Relaxed surfaces of RhAuCu6 (Fm-3m)

Miller indices refer to the conventional cell with roughly a = 7.4 Å. A slab's termination, or an adsorbate's site, needn't be the most stable one. Unless it was free, the lattice is the bulk crystal's, which may come from another functional.

A (111) slab (2 Au, 12 Cu and 2 Rh atoms), relaxed in RPBE with the first 8 atoms held:
16
Lattice="5.3384 0 0 -2.6692 4.6232 0 0 0 20.8782" pbc="T T F"
Cu -1.296 2.334 5.917
Cu 1.296 2.334 5.917
Cu 0 4.579 5.917
Rh 0 0 6
Cu 0 1.541 8.099
Au 2.669 1.541 8.099
Cu -1.335 3.853 8.099
Cu 1.335 3.853 8.099
Rh 0 3.082 10.247
Cu 1.326 0.766 10.277
Cu 4.012 0.766 10.277
Cu 2.669 3.092 10.277
Cu 2.669 0.009 12.377
Cu 1.342 2.307 12.377
Cu 3.996 2.307 12.377
Au 0 0 12.537

A (111) slab with C added as an adsorbate (2 Au, 1 C, 12 Cu and 2 Rh atoms), relaxed in RPBE with the first 8 atoms held:
17
Lattice="5.3384 0 0 -2.6692 4.6232 0 0 0 20.8782" pbc="T T F"
Au 0 0 5.844
Cu 2.669 0.012 5.987
Cu 1.345 2.305 5.987
Cu 3.993 2.305 5.987
Cu 1.335 0.771 8.099
Cu 4.004 0.771 8.099
Rh 0 3.082 8.099
Cu 2.669 3.082 8.099
Cu -0.008 1.565 10.232
Cu -1.318 3.834 10.232
Cu 1.355 3.864 10.227
Au 2.647 1.528 10.363
Rh 0.135 0.078 12.392
Cu -1.169 2.407 12.392
Cu 2.731 0.048 12.624
Cu 1.407 2.341 12.624
C 1.645 4.032 13.533

A (111) slab with C added as an adsorbate (2 Au, 1 C, 12 Cu and 2 Rh atoms), relaxed in RPBE with the first 8 atoms held:
17
Lattice="5.3384 0 0 -2.6692 4.6232 0 0 0 20.8782" pbc="T T F"
Au 0 0 5.844
Cu 2.669 0.012 5.987
Cu 1.345 2.305 5.987
Cu 3.993 2.305 5.987
Cu 1.335 0.771 8.099
Cu 4.004 0.771 8.099
Rh 0 3.082 8.099
Cu 2.669 3.082 8.099
Cu 0.019 1.536 10.221
Cu -1.33 3.871 10.221
Au 2.682 1.549 10.322
Cu 1.292 3.828 10.309
Rh 0.188 0.109 12.417
Cu -1.128 2.431 12.364
Cu 2.911 0.083 12.641
Cu 1.528 2.48 12.641
C 1.346 0.777 13.564
